Relaxed surfaces of Si24V24As22TeSb (P4mm)

Miller indices refer to the conventional cell with roughly a = 6.8 Å, c = 22.5 Å. A slab's termination, or an adsorbate's site, needn't be the most stable one. Unless it was free, the lattice is the bulk crystal's, which may come from another functional.

A (001) slab (22 As, 1 Sb, 24 Si, 1 Te and 24 V atoms), relaxed in r2SCAN with the first 40 atoms held:
72
Lattice="6.8076 0 0 0 6.8076 0 0 0 35.244" pbc="T T F"
V 3.404 3.404 12.045
V 0 0 12.068
V 3.404 0 12.081
V 0 3.404 12.081
As 1.696 1.696 13.054
As 5.111 1.696 13.054
As 1.696 5.111 13.054
As 5.111 5.111 13.054
As 0 0 14.802
As 3.404 0 14.813
As 0 3.404 14.813
Sb 3.404 3.404 14.781
V 1.662 1.662 15.815
V 5.146 1.662 15.815
V 1.662 5.146 15.815
V 5.146 5.146 15.815
Si 1.698 0 17.703
Si 5.11 0 17.703
Si 0 1.698 17.703
Si 3.404 1.696 17.681
Si 1.696 3.404 17.681
Si 5.112 3.404 17.681
Si 0 5.11 17.703
Si 3.404 5.112 17.681
V 0 0 19.584
V 3.404 0 19.574
V 0 3.404 19.574
V 3.404 3.404 19.559
As 1.703 1.703 20.553
As 5.105 1.703 20.553
As 1.703 5.105 20.553
As 5.105 5.105 20.553
As 0 0 22.26
As 3.404 0 22.256
As 0 3.404 22.256
As 3.404 3.404 22.254
V 1.702 1.702 23.237
V 5.105 1.702 23.237
V 1.702 5.105 23.237
V 5.105 5.105 23.237
Te 0 0 6.968
As 3.404 0 7.388
As 0 3.404 7.388
As 3.404 3.404 7.372
V 1.728 1.728 8.333
V 5.079 1.728 8.333
V 1.728 5.079 8.333
V 5.079 5.079 8.333
Si 1.703 0 10.184
Si 5.104 0 10.184
Si 0 1.703 10.184
Si 3.404 1.699 10.199
Si 1.699 3.404 10.199
Si 5.109 3.404 10.199
Si 0 5.104 10.184
Si 3.404 5.109 10.199
Si 1.702 0 25.121
Si 5.106 0 25.121
Si 0 1.702 25.121
Si 3.404 1.702 25.121
Si 1.702 3.404 25.121
Si 5.106 3.404 25.121
Si 0 5.106 25.121
Si 3.404 5.106 25.121
V 0 0 26.976
V 3.404 0 26.976
V 0 3.404 26.976
V 3.404 3.404 26.976
As 1.702 1.702 27.948
As 5.106 1.702 27.948
As 1.702 5.106 27.948
As 5.106 5.106 27.948

A (001) slab (22 As, 1 Sb, 24 Si, 1 Te and 24 V atoms), relaxed in RPBE with the first 32 atoms held:
72
Lattice="6.8806 0 0 0 6.8806 0 0 0 35.5237" pbc="T T F"
Te 0 0 5.713
As 3.44 0 6.14
As 0 3.44 6.14
As 3.44 3.44 6.102
V 1.747 1.747 7.102
V 5.133 1.747 7.102
V 1.747 5.133 7.102
V 5.133 5.133 7.102
Si 1.722 0 8.971
Si 5.159 0 8.971
Si 0 1.722 8.971
Si 3.44 1.718 8.988
Si 1.718 3.44 8.988
Si 5.163 3.44 8.988
Si 0 5.159 8.971
Si 3.44 5.163 8.988
V 0 0 10.877
V 3.44 0 10.893
V 0 3.44 10.893
V 3.44 3.44 10.86
As 1.713 1.713 11.889
As 5.168 1.713 11.889
As 1.713 5.168 11.889
As 5.168 5.168 11.889
As 0 0 13.646
Sb 3.44 3.44 13.633
As 3.44 0 13.66
As 0 3.44 13.66
V 1.678 1.678 14.684
V 5.203 1.678 14.684
V 1.678 5.203 14.684
V 5.203 5.203 14.684
Si 1.716 0 16.594
Si 5.165 0 16.594
Si 0 1.716 16.594
Si 3.44 1.714 16.571
Si 1.714 3.44 16.571
Si 5.167 3.44 16.571
Si 0 5.165 16.594
Si 3.44 5.167 16.571
V 0 0 18.495
V 3.44 0 18.484
V 0 3.44 18.484
V 3.44 3.44 18.468
As 1.721 1.721 19.488
As 5.159 1.721 19.488
As 1.721 5.159 19.488
As 5.159 5.159 19.488
As 0 0 21.213
As 3.44 0 21.211
As 0 3.44 21.211
As 3.44 3.44 21.208
V 1.721 1.721 22.208
V 5.16 1.721 22.208
V 1.721 5.16 22.208
V 5.16 5.16 22.208
Si 1.72 0 24.114
Si 5.16 0 24.114
Si 0 1.72 24.114
Si 3.44 1.72 24.114
Si 1.72 3.44 24.114
Si 5.16 3.44 24.114
Si 0 5.16 24.114
Si 3.44 5.16 24.114
V 0 0 25.989
V 3.44 0 25.989
V 0 3.44 25.989
V 3.44 3.44 25.989
As 1.72 1.72 26.979
As 5.16 1.72 26.979
As 1.72 5.16 26.979
As 5.16 5.16 26.979

A (001) slab with H added as an adsorbate (22 As, 1 H, 1 Sb, 24 Si, 1 Te and 24 V atoms), relaxed in RPBE with the first 32 atoms held:
73
Lattice="6.8806 0 0 0 6.8806 0 0 0 35.5237" pbc="T T F"
Te 0 0 5.713
As 3.44 0 6.14
As 0 3.44 6.14
As 3.44 3.44 6.102
V 1.747 1.747 7.102
V 5.133 1.747 7.102
V 1.747 5.133 7.102
V 5.133 5.133 7.102
Si 1.722 0 8.971
Si 5.159 0 8.971
Si 0 1.722 8.971
Si 3.44 1.718 8.988
Si 1.718 3.44 8.988
Si 5.163 3.44 8.988
Si 0 5.159 8.971
Si 3.44 5.163 8.988
V 0 0 10.877
V 3.44 0 10.893
V 0 3.44 10.893
V 3.44 3.44 10.86
As 1.713 1.713 11.889
As 5.168 1.713 11.889
As 1.713 5.168 11.889
As 5.168 5.168 11.889
As 0 0 13.646
Sb 3.44 3.44 13.633
As 3.44 0 13.66
As 0 3.44 13.66
V 1.678 1.678 14.684
V 5.203 1.678 14.684
V 1.678 5.203 14.684
V 5.203 5.203 14.684
Si 1.716 0 16.594
Si 5.165 0 16.594
Si 0 1.716 16.594
Si 3.44 1.714 16.571
Si 1.714 3.44 16.571
Si 5.167 3.44 16.571
Si 0 5.165 16.594
Si 3.44 5.167 16.571
V 0.001 0.001 18.497
V 3.441 3.441 18.47
V 6.88 3.44 18.486
V 3.44 6.88 18.486
As 1.722 1.722 19.492
As 5.158 1.72 19.493
As 1.72 5.158 19.493
As 5.16 5.16 19.493
As 0.001 0.001 21.204
As 3.442 3.442 21.198
As 6.879 3.439 21.202
As 3.439 6.879 21.202
V 1.722 1.722 22.196
V 5.158 1.719 22.204
V 1.719 5.158 22.204
V 5.161 5.161 22.207
Si 5.16 0.002 24.111
Si 3.442 1.72 24.103
Si 6.878 1.72 24.1
Si 1.72 3.442 24.103
Si 5.16 3.438 24.108
Si 0.002 5.16 24.111
Si 3.438 5.16 24.108
Si 1.72 6.878 24.1
V 3.453 3.453 25.994
V 6.868 3.451 25.994
V 3.451 6.868 25.994
V 6.87 6.87 25.993
As 1.721 1.721 26.975
As 5.16 1.72 27.006
As 1.72 5.16 27.006
As 5.161 5.161 26.996
H 1.721 1.721 28.51

A (001) slab with OH added as an adsorbate (22 As, 1 H, 1 O, 1 Sb, 24 Si, 1 Te and 24 V atoms), relaxed in RPBE with the first 32 atoms held:
74
Lattice="6.8806 0 0 0 6.8806 0 0 0 35.5237" pbc="T T F"
Te 0 0 5.713
As 3.44 0 6.14
As 0 3.44 6.14
As 3.44 3.44 6.102
V 1.747 1.747 7.102
V 5.133 1.747 7.102
V 1.747 5.133 7.102
V 5.133 5.133 7.102
Si 1.722 0 8.971
Si 5.159 0 8.971
Si 0 1.722 8.971
Si 3.44 1.718 8.988
Si 1.718 3.44 8.988
Si 5.163 3.44 8.988
Si 0 5.159 8.971
Si 3.44 5.163 8.988
V 0 0 10.877
V 3.44 0 10.893
V 0 3.44 10.893
V 3.44 3.44 10.86
As 1.713 1.713 11.889
As 5.168 1.713 11.889
As 1.713 5.168 11.889
As 5.168 5.168 11.889
As 0 0 13.646
Sb 3.44 3.44 13.633
As 3.44 0 13.66
As 0 3.44 13.66
V 1.678 1.678 14.684
V 5.203 1.678 14.684
V 1.678 5.203 14.684
V 5.203 5.203 14.684
Si 1.716 0 16.593
Si 5.164 0 16.593
Si 0 1.716 16.593
Si 3.44 1.714 16.571
Si 1.714 3.44 16.571
Si 5.167 3.44 16.571
Si 0 5.165 16.593
Si 3.44 5.167 16.571
V 0 0 18.496
V 3.44 0 18.485
V 0 3.441 18.485
V 3.44 3.441 18.469
As 1.721 1.721 19.491
As 5.159 1.721 19.492
As 1.721 5.159 19.492
As 5.159 5.159 19.49
As 0 -0.001 21.204
As 3.44 -0.001 21.203
As 0 3.441 21.202
As 3.44 3.441 21.2
V 1.72 1.721 22.196
V 5.16 1.721 22.202
V 1.719 5.16 22.205
V 5.16 5.16 22.208
Si 1.72 0 24.104
Si 5.16 0.003 24.108
Si 3.442 1.72 24.102
Si 6.878 1.72 24.103
Si 1.72 3.441 24.104
Si 5.16 3.438 24.108
Si 0.002 5.16 24.111
Si 3.437 5.16 24.109
V 3.454 3.452 25.99
V 6.866 3.451 25.994
V 3.455 6.869 25.989
V 6.866 6.87 25.994
As 1.722 1.72 26.927
As 5.156 1.72 27.035
As 1.719 5.161 27.014
As 5.159 5.161 27.002
O 1.644 1.717 28.774
H 2.559 1.716 29.112
